Relaxed structures: Im-3m Li(100) on P63/mmc PdTe(10-10)

6 cells of Li(100) on 3 of PdTe(10-10), with [001] along [1-21-3]; the film is strained by +2.2% and −3.5% in the plane and +1.2% along its normal. The learned potential PET-MAD placed the film on the substrate, for up to three pairs of terminations. DFT then relaxed up to 6 Å on each side of the interface, with the rest of the substrate held and the rest of the film rigid, and the same atoms of each slab alone.

The interface (Li42Pd24Te24), relaxed in r2SCAN+rVV10:
90
Lattice="4.1701 5.7084 0 -8.3402 5.7084 0 0 0 38.4" pbc="T T F"
Te 0.007 1.414 6.84
Te -4.163 7.123 6.84
Te 0.007 7.123 6.84
Pd -2.078 2.82 8.039
Pd -6.25 5.717 8.045
Pd -2.08 5.717 8.045
Pd 2.09 5.717 8.045
Pd -6.248 8.528 8.039
Pd -2.078 8.528 8.039
Te -4.165 4.269 9.059
Te 0.005 4.269 9.059
Te -4.165 9.978 9.059
Te -6.254 7.13 10.436
Te -2.084 7.13 10.436
Te 2.086 7.13 10.436
Pd -4.171 2.861 11.567
Pd -0.001 2.861 11.567
Pd -4.17 5.695 11.565
Pd 0 5.695 11.565
Pd -4.171 8.569 11.567
Pd -4.17 11.403 11.565
Te -6.255 4.281 12.762
Te -2.085 4.281 12.762
Te 2.085 4.281 12.762
Te 0 1.427 13.966
Te -4.17 7.136 13.966
Te 0 7.136 13.966
Pd -6.223 8.569 15.1
Pd -2.094 2.758 15.194
Pd -2.118 5.623 15.166
Pd -6.22 5.678 15.214
Pd 2.002 5.671 15.183
Pd -2.146 8.483 15.276
Te -4.143 10.061 16.311
Te -4.181 4.097 16.409
Te -0.069 4.101 16.381
Te -6.04 7.242 17.48
Te -2.047 6.789 17.602
Te 1.843 6.638 17.826
Pd -0.115 2.216 18.244
Pd -3.951 8.482 18.462
Pd -0.118 8.253 18.744
Pd -4.302 5.654 18.84
Pd -0.273 5.171 19.042
Pd 3.627 5.442 19.465
Li -6.592 6.962 20.013
Te -2.321 9.928 20.115
Li -2.09 6.963 20.306
Te -2.553 4.105 20.464
Li 1.366 6.819 20.452
Li -0.372 2.588 20.742
Li -4.394 8.494 21.044
Te 1.729 4.273 21.297
Li -4.62 5.527 21.5
Li -4.149 11.236 22.103
Li -0.698 5.148 22.283
Li -1.723 8.969 22.6
Li -2.973 2.639 22.734
Li -6.266 8.013 23.054
Li -3.18 6.536 23.417
Li 1.792 5.285 24.079
Li -0.477 2.206 24.536
Li -5.955 5.745 24.571
Li -3.893 9.02 24.691
Li -0.773 7.107 24.763
Li -3.148 4.16 24.962
Li -0.683 4.635 26.589
Li -3.463 6.538 26.589
Li 1.402 7.489 26.589
Li -6.243 8.441 26.589
Li -1.378 9.392 26.589
Li -4.158 11.295 26.589
Li -0.338 2.258 28.294
Li -3.118 4.161 28.294
Li 1.747 5.112 28.294
Li -5.898 6.064 28.294
Li -1.033 7.015 28.294
Li -3.813 8.918 28.294
Li -0.686 4.641 29.995
Li -3.466 6.544 29.995
Li 1.399 7.495 29.995
Li -6.246 8.447 29.995
Li -1.381 9.398 29.995
Li -4.161 11.301 29.995
Li -0.342 2.264 31.864
Li -3.122 4.167 31.864
Li 1.743 5.119 31.864
Li -5.902 6.07 31.864
Li -1.037 7.021 31.864
Li -3.817 8.924 31.864

The strained slab of Im-3m Li(100) alone (Li42), relaxed in r2SCAN+rVV10:
42
Lattice="4.1701 5.7084 0 -8.3402 5.7084 0 0 0 24" pbc="T T F"
Li -3.797 8.929 6.445
Li -0.324 2.267 6.48
Li -3.103 4.172 6.473
Li 1.761 5.123 6.457
Li -5.883 6.074 6.466
Li -1.019 7.027 6.455
Li -0.666 4.657 8.369
Li -3.447 6.561 8.364
Li 1.406 7.493 8.367
Li -6.219 8.459 8.363
Li -1.373 9.397 8.365
Li -4.146 11.291 8.366
Li -0.319 2.266 10.183
Li -3.103 4.171 10.188
Li 1.766 5.12 10.202
Li -5.88 6.074 10.191
Li -1.019 7.026 10.204
Li -3.795 8.925 10.209
Li -0.666 4.645 12.004
Li -3.446 6.548 12.004
Li 1.419 7.5 12.004
Li -6.226 8.451 12.004
Li -1.361 9.402 12.004
Li -4.141 11.305 12.004
Li -0.321 2.268 13.709
Li -3.101 4.171 13.709
Li 1.764 5.122 13.709
Li -5.881 6.074 13.709
Li -1.016 7.025 13.709
Li -3.796 8.928 13.709
Li -0.669 4.651 15.41
Li -3.449 6.554 15.41
Li 1.416 7.505 15.41
Li -6.229 8.457 15.41
Li -1.364 9.408 15.41
Li -4.144 11.311 15.41
Li -0.325 2.274 17.28
Li -3.105 4.177 17.28
Li 1.76 5.129 17.28
Li -5.885 6.08 17.28
Li -1.02 7.032 17.28
Li -3.8 8.934 17.28
